Relaxed point defects in Sc3Ga5O12 (Ia-3d)

Each is one defect in a periodic cell, named by the atoms that it adds and removes. Nearby atoms may have rearranged, and its site needn't be the most stable one. Unless it was free, the lattice is the bulk crystal's, which may come from another functional.

One interstitial P atom (Ga20O48PSc12, charge -3), loosely relaxed in r2SCAN:
81
Lattice="5.975 5.975 -5.975 5.975 5.975 5.975 5.975 -5.975 -5.975" pbc="T T T"
P 10.43 2.007 -9.779
Ga 10.438 -0.004 -8.921
O 13.2 2.524 -8.787
Ga 11.881 3.064 -7.632
O 8.891 0.199 -7.51
O 8.142 3.18 -7.088
O 11.183 1.846 -6.423
O 7.131 -1.356 -6.308
O 12.711 4.181 -6.343
Ga 9.249 4.494 -6.264
O 6.783 -4.091 -6.228
Ga 9 -1.316 -6.216
Ga 11.863 0.102 -6.071
Sc 15.015 4.533 -6.04
Sc 9.012 1.575 -5.832
O 6.752 1.555 -5.593
O 7.99 5.658 -5.553
O 13.847 6.217 -5.305
O 10.085 -0.21 -5.188
O 14.251 2.73 -4.856
O 9.789 3.343 -4.867
O 8.647 -2.629 -4.817
Sc 6.533 -2.703 -4.679
Sc 12.009 3.045 -4.55
Ga 6.069 2.975 -4.54
O 12.273 0.883 -4.302
O 11.691 5.293 -4.208
O 5.947 5.908 -4.232
O 6.152 -0.745 -3.952
O 15.289 4.778 -3.828
O 8.715 1.231 -3.708
O 9.257 7.131 -3.717
O 4.861 2.32 -3.328
O 7.251 3.641 -3.324
Sc 13.494 5.872 -3.16
Ga 3.057 3.042 -3.05
Sc 7.503 5.826 -3.081
Ga 7.516 0.056 -2.973
Sc 10.517 0.059 -2.955
Ga 9.061 2.99 -2.96
Ga 10.464 5.957 -3.041
O 13.059 7.915 -3.039
Sc 4.461 0.116 -2.831
O 13.132 3.707 -2.796
O 10.875 2.334 -2.685
O 8.795 -1.104 -2.336
O 2.719 1.314 -2.278
O 9.275 4.789 -2.318
O 4.454 -1.821 -1.919
O 6.351 0.819 -1.823
O 5.697 5.225 -1.842
O 11.569 6.487 -1.691
Sc 5.986 3.054 -1.463
Sc 11.925 8.617 -1.473
Ga 11.984 3.168 -1.409
O 8.368 2.642 -1.219
O 3.781 3.327 -1.247
O 9.686 8.632 -1.233
O 7.742 6.344 -0.85
O 10.195 0.293 -0.671
O 4.269 0.079 -0.583
Ga 0.141 -0.066 -0.087
O 10.795 3.943 -0.138
Sc 8.753 4.516 -0.076
Ga 8.909 7.485 -0.064
Ga 6.093 0.098 -0.029
Sc 3.044 1.573 0.017
Ga 11.736 5.843 0.109
O 11.371 9.956 0.07
Ga 9.125 1.607 0.216
O 6.501 4.36 0.23
O 5.474 1.932 0.313
O 10.041 6.322 0.763
O 8.18 3.008 1.108
Ga 6.299 3.013 1.517
O 8.689 4.982 2.398
O 5.038 3.639 2.771
Ga 3.17 3.02 2.946
Ga 7.472 6.218 2.903
Ga 8.773 3.173 3.032
O 6.272 5.529 4.044

One interstitial P atom (Ga20O48PSc12, charge -1), loosely relaxed in r2SCAN:
81
Lattice="5.975 5.975 -5.975 5.975 5.975 5.975 5.975 -5.975 -5.975" pbc="T T T"
O 11.75 0.275 -10.277
P 10.71 1.583 -10.175
Ga 9.046 -2.898 -9.002
O 13.148 2.376 -8.783
Ga 10.207 0.068 -8.606
Ga 11.877 3.009 -7.61
O 8.763 0.234 -7.426
O 8.338 3.248 -7.101
O 11.075 1.774 -6.507
O 7.128 -1.372 -6.318
O 12.596 4.127 -6.332
O 6.798 -4.104 -6.244
Ga 8.971 -1.362 -6.144
Ga 11.892 0.064 -6.028
Ga 9.096 4.515 -5.998
Sc 15.027 4.514 -6.031
Sc 9.034 1.569 -5.772
O 6.799 1.668 -5.661
O 7.892 5.692 -5.337
O 13.801 6.177 -5.347
O 10.096 -0.256 -5.179
O 8.597 -2.684 -4.805
O 14.264 2.763 -4.839
O 9.782 3.327 -4.775
Sc 6.46 -2.601 -4.611
Ga 6.071 2.976 -4.525
Sc 11.998 3.064 -4.465
O 12.218 0.894 -4.278
O 11.642 5.291 -4.204
O 6.252 -0.577 -4.048
O 15.284 4.837 -3.753
O 8.751 1.23 -3.655
O 9.267 7.118 -3.694
O 4.858 2.313 -3.336
O 7.22 3.707 -3.31
Sc 13.42 5.882 -3.178
Sc 10.512 -0.051 -2.976
Sc 4.473 0.108 -2.973
Sc 7.465 5.923 -3.035
Ga 10.447 5.946 -2.987
O 13.156 8.036 -3.011
Ga 7.532 0.09 -2.919
Ga 9.057 3.001 -2.898
O 13.134 3.737 -2.793
O 4.653 -2.043 -2.627
O 10.879 2.385 -2.633
O 8.72 -1.181 -2.336
O 9.221 4.821 -2.259
O 2.732 1.346 -2.244
O 5.698 5.307 -1.861
O 6.295 0.802 -1.808
O 11.645 6.533 -1.746
Sc 6.001 3.017 -1.478
Sc 11.932 8.749 -1.489
Ga 12.005 3.188 -1.371
O 8.293 2.627 -1.189
O 3.82 3.356 -1.223
O 9.718 8.646 -1.218
O 10.189 0.214 -0.826
O 7.735 6.36 -0.781
O 4.205 -0.172 -0.72
Ga 6.02 0.028 -0.051
O 10.81 3.968 -0.103
Sc 3.058 1.564 0.01
Sc 8.826 4.535 -0.029
Ga 8.924 7.507 -0.038
Ga 9.099 1.514 0.103
Ga 11.818 5.929 0.059
O 11.385 10.035 0.134
O 6.582 4.27 0.227
O 5.419 1.851 0.344
O 10.105 6.352 0.725
O 8.503 2.95 1.224
Ga 6.326 2.958 1.514
O 8.638 5.08 2.311
O 5.012 3.634 2.728
Ga 7.457 6.294 2.929
Ga 3.141 2.973 2.952
Ga 8.841 3.319 3.03
O 6.351 5.391 4.032
Ga 6.112 5.936 5.807

One interstitial P atom (Ga20O48PSc12, charge +1), loosely relaxed in r2SCAN:
81
Lattice="5.975 5.975 -5.975 5.975 5.975 5.975 5.975 -5.975 -5.975" pbc="T T T"
O 11.687 0.192 -10.243
P 10.983 1.516 -9.667
O 13.162 2.36 -8.722
Ga 10.204 -0.194 -8.41
Ga 11.909 3.022 -7.535
O 8.67 0.251 -7.42
O 8.433 3.222 -7.14
O 6.813 -1.395 -6.369
O 11.163 1.81 -6.359
O 6.827 -4.135 -6.253
O 12.609 4.176 -6.303
Ga 8.759 -1.347 -6.157
Ga 11.906 0.036 -5.975
Ga 9.1 4.527 -6.007
Sc 14.995 4.567 -6.03
Sc 9.093 1.596 -5.753
O 6.849 1.825 -5.663
O 13.819 6.315 -5.514
O 7.901 5.694 -5.308
O 10.035 -0.281 -5.236
O 14.263 2.75 -4.885
O 8.45 -2.616 -4.796
O 9.796 3.381 -4.758
Sc 6.317 -2.56 -4.569
Ga 6.054 3.077 -4.514
Sc 12.007 3.062 -4.47
O 12.21 0.795 -4.219
O 11.711 5.406 -4.225
O 6.263 -0.479 -4.113
O 15.353 7.679 -4.112
O 15.222 4.884 -3.76
O 9.274 7.168 -3.703
O 8.747 1.262 -3.642
O 4.837 2.369 -3.351
O 7.263 3.76 -3.323
Sc 13.49 6.118 -3.342
O 13.142 8.352 -3.281
Ga 14.917 3.045 -3.064
Sc 10.493 0.034 -2.98
Sc 4.523 0.123 -2.969
Sc 7.535 5.901 -3.025
Ga 10.527 6.057 -2.993
Ga 7.521 0.121 -2.923
Ga 9.052 3.056 -2.924
O 13.08 3.671 -2.808
O 4.746 -2.086 -2.716
O 10.82 2.329 -2.643
O 2.754 1.214 -2.392
O 8.688 -1.11 -2.257
O 9.357 4.861 -2.23
O 6.257 0.841 -1.842
O 5.761 5.144 -1.758
O 11.77 6.752 -1.838
Sc 5.965 3.007 -1.491
Sc 11.946 8.972 -1.533
Ga 11.947 3.098 -1.379
O 3.645 3.395 -1.263
O 9.739 8.686 -1.235
O 8.172 2.76 -1.149
O 4.205 -0.191 -0.778
O 10.259 0.332 -0.755
O 7.744 6.35 -0.792
Ga 0.165 -0.004 -0.159
Ga 6.011 0.057 -0.085
Ga 9.197 1.674 -0.073
Sc 8.809 4.589 -0.109
Ga 8.963 7.519 -0.085
Sc 3.009 1.578 0.015
O 10.49 3.308 0.034
Ga 11.929 6.187 -0.002
O 11.341 10.101 0.141
O 5.259 1.903 0.267
O 6.703 4.247 0.336
O 10.145 6.246 0.543
Ga 5.95 3.066 1.484
O 8.666 4.852 2.091
O 4.839 3.779 2.731
Ga 7.503 6.074 2.859
Ga 3.042 3.031 2.977
Ga 8.881 3.254 3.01
O 6.412 5.257 4.064

One interstitial P atom (Ga20O48PSc12, charge +3), loosely relaxed in r2SCAN:
81
Lattice="5.975 5.975 -5.975 5.975 5.975 5.975 5.975 -5.975 -5.975" pbc="T T T"
O 11.691 0.692 -10.031
Ga 10.353 -0.016 -9.014
O 13.103 2.298 -8.578
O 9.217 1.199 -8.242
Ga 11.97 3.138 -7.42
O 8.35 3.294 -7.006
O 7.74 -0.148 -6.646
Ga 12.013 0.219 -6.306
O 6.523 -4.223 -6.226
O 11.314 1.913 -6.157
O 12.774 4.324 -6.24
Ga 8.66 -1.567 -6.106
Sc 8.906 1.569 -5.968
Ga 5.96 0.053 -5.906
Sc 14.992 4.396 -5.95
Ga 9.102 4.549 -5.939
Ga 5.961 5.915 -5.822
O 6.696 1.858 -5.632
O 10.085 -0.459 -5.523
O 7.835 5.674 -5.237
O 8.069 -2.676 -4.807
O 14.135 2.601 -4.792
O 13.424 6.845 -4.849
O 9.814 3.362 -4.703
Sc 5.879 -3.04 -4.458
Sc 12.012 3.248 -4.461
Ga 5.942 2.914 -4.362
O 11.589 5.315 -4.176
P 10.749 -0.829 -4.121
O 6.183 -0.521 -4.008
O 8.735 1.249 -3.748
O 15.096 4.78 -3.733
O 9.202 7.217 -3.699
O 4.761 2.144 -3.185
O 11.771 1.634 -3.081
Ga 8.88 3.115 -3.093
O 7.103 3.655 -3.144
Ga 8.868 -2.947 -3.006
Sc 4.28 -0.051 -3.029
Ga 7.497 0.094 -2.952
Ga 14.794 2.948 -2.983
Sc 7.493 6.03 -3.003
Ga 10.433 6.07 -2.977
O 13.037 8.651 -3.027
Ga 2.973 -2.906 -2.935
Sc 13.378 5.995 -2.877
O 4.788 -2.253 -2.664
O 13.012 3.847 -2.593
O 8.718 -1.139 -2.253
O 9.237 4.861 -2.292
Sc 10.193 0.522 -2.199
O 2.536 1.185 -2.213
O 5.6 5.201 -1.817
O 11.634 6.762 -1.79
O 6.961 1.053 -1.47
O 9.741 2.495 -1.521
Ga 11.797 2.894 -1.516
Sc 5.748 2.994 -1.5
Sc 11.978 8.974 -1.334
O 3.563 3.291 -1.232
O 9.723 8.721 -1.215
O 4.267 -0.264 -0.819
O 7.826 6.247 -0.782
O 9.865 0.24 -0.196
O 11.363 4.205 -0.222
O 7.383 3.35 -0.129
Ga 8.967 7.484 -0.062
Ga 5.996 0.117 0.009
Sc 2.916 1.507 -0.014
Ga 8.669 1.712 -0.012
Sc 9.2 4.486 -0.037
O 5.09 1.864 0.203
O 11.21 10.105 0.454
O 10.11 6.287 0.683
O 9.663 2.772 1.213
Ga 6.354 2.643 1.312
O 6.277 5.384 1.379
O 4.698 3.609 2.087
O 8.596 4.922 2.393
Ga 7.197 6.072 3.049
O 6.03 5.233 4.264

One interstitial P atom (Ga20O48PSc12, charge +5), loosely relaxed in r2SCAN:
81
Lattice="5.975 5.975 -5.975 5.975 5.975 5.975 5.975 -5.975 -5.975" pbc="T T T"
O 11.625 0.7 -10.086
Ga 10.423 0.005 -8.877
O 13.156 2.234 -8.686
O 9.285 1.276 -8.174
Ga 11.912 2.96 -7.563
O 8.116 3.515 -7.115
O 7.848 -0.297 -6.685
O 11.288 1.717 -6.361
O 12.612 4.165 -6.383
Sc 14.89 4.531 -6.101
Ga 8.98 -1.53 -5.964
Sc 9.089 1.42 -6
Ga 11.849 5.941 -5.969
Ga 6.064 0.057 -5.911
O 7.636 5.884 -5.939
O 6.697 1.859 -5.675
Ga 8.762 4.451 -5.524
O 13.673 6.28 -5.321
O 10.25 -0.349 -5.236
O 14.42 2.919 -4.872
O 8.326 -2.789 -4.776
O 9.815 3.15 -4.803
Sc 11.953 3.112 -4.741
Ga 6.023 3.202 -4.59
Sc 6.073 -2.934 -4.541
O 12.807 1.031 -4.421
O 6.353 -0.684 -4.128
O 11.753 5.175 -4.117
O 7.539 4.114 -3.893
O 8.67 1.12 -3.726
O 9.16 6.8 -3.723
O 15.058 4.927 -3.525
O 4.949 2.535 -3.281
Sc 4.582 -0.126 -3.155
O 13.125 8.248 -3.229
Ga 8.836 2.902 -3.102
Ga 3.109 3.102 -3.056
Sc 13.434 6.183 -3.062
Sc 10.262 -0.202 -3.016
Ga 8.958 8.888 -2.961
Ga 7.42 0.078 -2.866
P 12.753 1.324 -2.907
O 11.125 1.782 -2.87
Ga 10.462 5.782 -2.946
Sc 7.328 6.122 -2.908
O 4.83 -2.318 -2.835
O 12.987 3.023 -2.762
O 8.585 -1.225 -2.266
O 9.875 4.185 -2.157
Ga 2.094 -0.715 -1.845
O 6.054 0.663 -1.801
O 5.703 5.131 -1.842
O 11.636 6.62 -1.805
O 7.929 2.554 -1.47
Ga 11.455 3.195 -1.51
Sc 11.831 8.709 -1.468
Sc 5.836 2.895 -1.382
O 3.622 3.18 -1.187
O 9.679 8.562 -1.23
O 10 0.342 -0.818
O 7.916 6.174 -0.839
O 3.997 -0.384 -0.611
O 12.278 1.994 -0.342
Ga 8.756 1.544 -0.155
O 11.251 4.313 -0.085
Ga 6.066 5.911 -0.051
Ga 11.716 0.2 0.012
Ga 8.912 7.484 0.045
Sc 3.057 1.497 0.059
O 11.237 10.245 0.079
Sc 9.009 4.58 0.242
O 6.77 4.157 0.344
O 5.201 1.816 0.393
O 10.115 6.344 0.835
O 9.501 2.704 1.024
Ga 5.994 3.038 1.546
O 8.711 4.783 2.431
O 4.818 3.695 2.787
Ga 9.009 2.933 2.896
O 8.347 7.142 3.593
O 6.328 5.871 3.718

One interstitial P atom (Ga20O48PSc12, charge -2, atomic moments summing to 0.8 μB), loosely relaxed in r2SCAN:
81
Lattice="5.975 5.975 -5.975 5.975 5.975 5.975 5.975 -5.975 -5.975" pbc="T T T"
O 11.85 0.334 -10.221
P 10.514 1.836 -9.941
O 13.174 2.518 -8.784
Ga 10.305 -0.02 -8.748
Ga 11.896 3.059 -7.6
O 8.852 0.202 -7.481
O 8.162 3.185 -7.092
O 11.162 1.811 -6.449
O 6.806 -4.085 -6.27
O 7.14 -1.354 -6.306
O 12.687 4.173 -6.324
Ga 8.997 -1.339 -6.182
Ga 9.199 4.491 -6.22
Ga 11.887 0.087 -6.053
Sc 15.018 4.526 -6.028
Sc 9.014 1.57 -5.806
O 6.758 1.567 -5.607
O 7.937 5.64 -5.457
O 13.834 6.205 -5.313
O 10.096 -0.226 -5.185
O 14.252 2.733 -4.851
O 9.787 3.335 -4.86
O 8.646 -2.657 -4.815
Sc 6.54 -2.692 -4.688
Ga 6.068 2.94 -4.532
Sc 12.003 3.039 -4.527
O 12.266 0.875 -4.29
O 11.668 5.295 -4.204
O 6.152 -0.738 -3.969
O 15.295 4.779 -3.808
O 8.703 1.234 -3.699
O 9.241 7.132 -3.696
O 4.859 2.294 -3.323
O 7.225 3.694 -3.344
Sc 13.451 5.873 -3.174
Sc 7.482 5.871 -3.077
Ga 7.509 0.046 -2.973
Sc 10.517 0.037 -2.955
Ga 3.055 3.037 -3.045
Ga 9.046 3.003 -2.962
Ga 10.452 5.961 -3.025
O 13.116 7.939 -3.031
Sc 4.458 0.114 -2.864
O 13.129 3.716 -2.803
O 10.861 2.344 -2.685
O 8.783 -1.125 -2.353
O 2.718 1.312 -2.27
O 9.251 4.801 -2.308
O 4.445 -1.897 -2.006
O 5.714 5.242 -1.865
O 6.333 0.794 -1.82
O 11.589 6.513 -1.71
Sc 6.003 3.03 -1.466
Sc 11.953 8.681 -1.482
Ga 11.984 3.171 -1.42
O 8.32 2.642 -1.228
O 3.794 3.337 -1.245
O 9.71 8.663 -1.215
O 7.743 6.362 -0.852
O 10.189 0.269 -0.734
O 4.237 0.025 -0.598
O 10.805 3.952 -0.15
Ga 0.132 -0.05 -0.101
Sc 8.785 4.535 -0.078
Ga 8.918 7.498 -0.066
Ga 6.071 0.08 -0.029
Sc 3.031 1.565 0.009
Ga 9.104 1.571 0.145
Ga 11.75 5.855 0.087
O 11.389 10.016 0.141
O 6.555 4.333 0.224
O 5.491 1.915 0.32
O 10.049 6.323 0.742
O 8.304 2.993 1.145
Ga 6.351 2.993 1.519
O 8.695 4.99 2.385
O 5.052 3.62 2.753
Ga 7.474 6.211 2.911
Ga 3.175 3.012 2.953
Ga 8.864 3.178 3.038
O 6.293 5.475 4.049

One interstitial P atom (Ga20O48PSc12, atomic moments summing to 0.7 μB), loosely relaxed in r2SCAN:
81
Lattice="5.975 5.975 -5.975 5.975 5.975 5.975 5.975 -5.975 -5.975" pbc="T T T"
O 11.809 0.251 -10.249
P 10.806 1.542 -10.128
Ga 9.068 -2.864 -8.989
O 13.113 2.398 -8.77
Ga 10.245 0.13 -8.458
Ga 11.812 2.98 -7.605
O 8.7 0.239 -7.424
O 8.299 3.23 -7.133
O 10.956 1.592 -6.75
O 6.839 -4.084 -6.255
O 7.151 -1.355 -6.289
O 12.442 4.055 -6.281
Ga 8.97 -1.382 -6.11
Ga 11.912 0.014 -6.02
Ga 9.091 4.482 -6.023
Sc 15.157 4.498 -5.972
Sc 9.008 1.543 -5.779
O 6.79 1.688 -5.658
O 7.93 5.694 -5.35
O 13.783 6.133 -5.379
O 10.114 -0.278 -5.165
O 8.596 -2.683 -4.76
O 14.29 2.819 -4.831
O 9.817 3.277 -4.831
Sc 6.465 -2.572 -4.618
Ga 6.077 3.005 -4.535
Sc 12.026 3.11 -4.414
O 12.223 0.944 -4.335
O 11.636 5.315 -4.185
O 6.254 -0.558 -4.039
O 15.326 4.896 -3.713
O 8.753 1.218 -3.639
O 9.252 7.131 -3.641
O 7.271 3.729 -3.374
O 4.885 2.349 -3.326
Sc 13.447 5.901 -3.194
O 13.127 8.157 -3.17
Sc 10.493 -0.021 -2.974
Sc 4.469 0.092 -2.985
Sc 7.501 5.881 -3.01
Ga 10.462 5.98 -2.954
Ga 9.044 8.956 -2.95
Ga 7.523 0.086 -2.893
Ga 9.069 3.016 -2.935
O 13.153 3.782 -2.778
O 4.638 -2.103 -2.712
O 10.88 2.392 -2.624
O 2.747 1.337 -2.315
O 8.715 -1.147 -2.232
O 9.259 4.813 -2.249
O 6.28 0.792 -1.784
O 5.718 5.189 -1.833
O 11.702 6.587 -1.758
Sc 5.991 3.005 -1.496
Sc 11.962 8.751 -1.484
Ga 12.027 3.201 -1.375
O 8.21 2.673 -1.235
O 3.796 3.339 -1.201
O 9.725 8.635 -1.172
O 4.184 -0.214 -0.781
O 7.732 6.339 -0.766
O 10.217 0.32 -0.733
Ga 0.194 0.01 -0.169
Ga 5.97 -0.021 -0.051
Ga 8.942 1.481 -0.053
O 10.859 4.032 -0.147
Sc 3.063 1.556 0.021
Sc 8.87 4.504 0.007
Ga 8.898 7.504 -0.004
Ga 11.821 5.941 0.052
O 11.395 10.077 0.115
O 5.316 1.818 0.333
O 6.643 4.206 0.315
O 10.101 6.354 0.744
O 8.971 2.809 1.202
Ga 6.037 2.988 1.531
O 8.574 5.025 2.243
O 4.913 3.691 2.804
Ga 7.452 6.298 2.877
Ga 8.792 3.313 2.991
O 6.326 5.459 4.014

One interstitial P atom (Ga20O48PSc12, charge +2, atomic moments summing to 0.7 μB), loosely relaxed in r2SCAN:
81
Lattice="5.975 5.975 -5.975 5.975 5.975 5.975 5.975 -5.975 -5.975" pbc="T T T"
O 11.66 0.287 -10.218
P 10.88 1.367 -9.429
O 13.145 2.382 -8.764
Ga 10.087 -0.633 -8.279
Ga 11.938 3.057 -7.53
O 8.655 0.262 -7.441
O 8.434 3.229 -7.147
O 6.785 -1.415 -6.353
O 11.195 1.846 -6.349
O 12.651 4.219 -6.316
O 6.808 -4.149 -6.225
Ga 8.706 -1.334 -6.101
Ga 11.93 0.066 -5.994
Ga 9.09 4.519 -5.999
Sc 14.949 4.575 -6.05
Sc 9.109 1.596 -5.777
O 6.867 1.823 -5.664
O 13.809 6.386 -5.504
O 10.038 -0.278 -5.264
O 7.883 5.689 -5.291
O 14.218 2.699 -4.907
O 8.452 -2.654 -4.826
O 9.801 3.385 -4.755
Sc 6.287 -2.564 -4.552
Ga 6.061 3.056 -4.514
Sc 11.998 3.065 -4.472
O 12.203 0.788 -4.218
O 11.726 5.425 -4.233
O 6.274 -0.491 -4.117
O 15.398 7.658 -4.041
O 15.184 4.862 -3.848
O 8.758 1.261 -3.656
O 9.277 7.161 -3.691
O 4.818 2.363 -3.361
O 7.268 3.743 -3.316
Sc 13.495 6.176 -3.35
O 13.149 8.388 -3.32
Ga 14.868 2.99 -3.123
Sc 10.491 0.034 -2.991
Sc 4.531 0.138 -2.97
Sc 7.559 5.896 -3.012
Ga 10.545 6.054 -2.988
Ga 7.528 0.129 -2.934
Ga 9.068 3.048 -2.93
O 4.772 -2.107 -2.764
O 13.073 3.646 -2.802
O 10.821 2.314 -2.629
O 8.685 -1.112 -2.281
O 2.748 1.238 -2.325
O 9.382 4.851 -2.224
O 11.789 6.774 -1.85
O 6.267 0.859 -1.85
O 5.829 5.21 -1.807
Sc 6.06 3.008 -1.501
Sc 11.952 9 -1.543
Ga 11.949 3.074 -1.376
O 3.685 3.633 -1.391
O 9.744 8.712 -1.234
O 8.203 2.766 -1.142
O 4.206 -0.213 -0.782
O 10.243 0.311 -0.751
O 7.772 6.351 -0.809
Ga 6.005 0.089 -0.084
Ga 9.219 1.671 -0.055
Sc 8.82 4.597 -0.107
Ga 8.989 7.517 -0.105
Ga 11.939 6.198 -0.017
Sc 2.97 1.512 0.059
O 10.498 3.254 0.107
O 5.206 1.941 0.221
O 11.368 10.113 0.162
O 6.707 4.256 0.307
O 10.162 6.24 0.531
Ga 5.928 3.084 1.454
O 8.679 4.896 2.103
O 4.834 3.784 2.718
Ga 7.499 6.102 2.879
Ga 3.046 3.033 2.969
Ga 8.877 3.291 3.008
O 6.412 5.261 4.068
Ga 6.11 5.961 5.821

One interstitial P atom (Ga20O48PSc12, charge +4, atomic moments summing to 0.8 μB), loosely relaxed in r2SCAN:
81
Lattice="5.975 5.975 -5.975 5.975 5.975 5.975 5.975 -5.975 -5.975" pbc="T T T"
O 11.684 0.648 -10.021
Ga 10.361 -0.012 -8.956
O 13.077 2.284 -8.575
O 9.224 1.21 -8.218
Ga 11.952 3.142 -7.421
O 8.34 3.319 -7.016
O 7.726 -0.125 -6.646
O 6.452 -4.248 -6.251
Ga 12.021 0.245 -6.257
O 12.843 4.323 -6.291
Ga 8.557 -1.595 -6.112
O 11.291 1.921 -6.139
Sc 8.889 1.606 -5.975
Ga 9.112 4.57 -5.959
Ga 5.944 0.073 -5.899
Sc 15.019 4.397 -5.795
Ga 5.952 5.902 -5.83
O 6.69 1.877 -5.629
O 9.954 -0.516 -5.383
O 7.828 5.687 -5.275
O 13.464 6.813 -4.864
O 8.04 -2.759 -4.833
O 14.138 2.598 -4.751
O 9.836 3.425 -4.703
Sc 5.852 -3.083 -4.465
Sc 12.023 3.259 -4.457
Ga 5.946 2.927 -4.347
O 11.628 5.326 -4.178
P 10.706 -0.981 -4.121
O 6.185 -0.49 -4.004
O 8.768 1.333 -3.771
O 15.118 4.774 -3.692
O 9.193 7.184 -3.699
O 4.776 2.154 -3.157
O 11.79 1.627 -3.114
Ga 8.883 3.168 -3.101
O 7.093 3.705 -3.135
Ga 8.83 -3.003 -3.014
Sc 4.286 -0.047 -3.036
Ga 7.53 0.157 -3.024
Sc 7.489 6.02 -2.995
Ga 10.442 6.052 -2.986
O 13.056 8.594 -3.019
Ga 2.976 -2.906 -2.94
Ga 14.792 2.933 -2.942
Sc 13.378 6.029 -2.86
O 4.784 -2.254 -2.682
O 8.917 -1.073 -2.664
O 13.016 3.854 -2.568
O 9.236 4.879 -2.265
Sc 10.229 0.583 -2.217
O 2.543 1.167 -2.184
O 11.605 6.785 -1.783
O 5.557 5.201 -1.724
O 7.055 1.036 -1.474
O 9.761 2.512 -1.536
Ga 11.784 2.923 -1.511
Sc 5.744 3.022 -1.478
Sc 11.955 8.967 -1.349
O 3.554 3.298 -1.2
O 9.647 8.787 -1.21
O 4.312 -0.277 -0.84
O 7.816 6.25 -0.748
O 9.845 0.216 -0.265
O 11.365 4.217 -0.198
Ga 8.673 1.707 -0.05
O 7.39 3.354 -0.121
Ga 8.957 7.504 -0.061
Ga 6.035 0.101 -0.02
Sc 2.931 1.501 -0.007
Sc 9.199 4.501 -0.004
O 5.119 1.85 0.197
O 11.208 10.102 0.449
O 10.107 6.318 0.69
O 9.658 2.75 1.203
Ga 6.412 2.57 1.305
O 6.2 5.362 1.415
O 4.729 3.505 2.152
O 8.583 4.926 2.357
Ga 7.206 6.071 3.054
O 5.98 5.22 4.201

One interstitial Fe atom (FeGa20O48Sc12, charge +2), loosely relaxed in r2SCAN:
81
Lattice="5.975 5.975 -5.975 5.975 5.975 5.975 5.975 -5.975 -5.975" pbc="T T T"
O 11.937 0.327 -10.022
Ga 10.494 -0.044 -8.902
O 13.023 2.651 -8.939
O 9.295 1.168 -8.244
Ga 11.899 3.01 -7.497
O 8.217 3.302 -7.113
O 7.789 -0.342 -6.676
O 11.232 1.795 -6.305
O 12.697 4.125 -6.288
O 6.312 -4.068 -5.979
Ga 8.998 -1.542 -6.013
Sc 8.951 1.484 -5.954
Ga 9.015 4.509 -5.996
Sc 14.934 4.473 -5.956
Ga 12.008 5.925 -5.985
Ga 11.912 -0.029 -5.907
O 6.724 1.791 -5.691
O 7.893 5.951 -5.629
O 10.118 -0.34 -5.212
O 13.75 6.242 -5.216
O 8.637 -2.986 -4.891
O 14.19 2.703 -4.779
O 9.683 3.315 -4.785
Sc 5.647 -2.67 -4.471
Ga 6 2.958 -4.487
Sc 11.963 2.967 -4.473
Fe 7.471 7.46 -4.469
O 6.268 -0.678 -4.19
O 12.228 0.748 -4.167
O 11.616 5.258 -4.156
O 8.685 1.179 -3.735
O 15.264 4.814 -3.727
O 4.822 2.247 -3.296
O 7.19 3.648 -3.274
O 8.974 7.036 -3.305
O 13.138 8.203 -3.255
Sc 4.481 0.036 -3.024
Ga 7.485 0.012 -3.003
Sc 10.458 0 -2.985
Ga 9.001 2.918 -2.959
Ga 14.957 3.017 -3.037
Sc 13.443 5.981 -2.994
Ga 10.419 5.916 -2.942
Ga 9.018 9.006 -2.921
Ga 14.88 8.972 -2.938
Sc 7.469 5.636 -2.65
O 4.693 -2.2 -2.644
O 10.795 2.224 -2.647
O 13.124 3.689 -2.649
O 8.716 -1.141 -2.312
O 2.697 1.202 -2.312
O 9.299 4.682 -2.177
O 6.295 0.717 -1.823
O 11.625 6.713 -1.826
O 5.64 5.163 -1.696
Sc 6.024 2.928 -1.488
Sc 11.958 8.945 -1.484
Ga 11.916 3.027 -1.447
O 3.78 3.313 -1.275
O 8.224 2.654 -1.15
O 9.63 8.704 -1.122
O 4.27 -0.344 -0.788
O 10.098 0.242 -0.651
O 7.749 6.26 -0.661
Sc 3.315 1.484 -0.319
O 11.156 4.261 -0.325
Ga 8.94 1.471 0.032
Ga 11.932 6.024 -0.029
Ga 8.938 7.474 0.029
Ga 11.899 11.888 -0.041
Sc 8.913 4.475 0.059
O 5.311 1.771 0.294
O 6.713 4.137 0.333
O 11.286 10.088 0.26
O 10.117 6.284 0.741
O 9.628 2.692 1.217
Ga 5.997 2.956 1.516
O 8.643 4.809 2.269
O 4.844 3.641 2.748
Ga 7.453 5.991 2.974
O 6.225 5.303 4.131
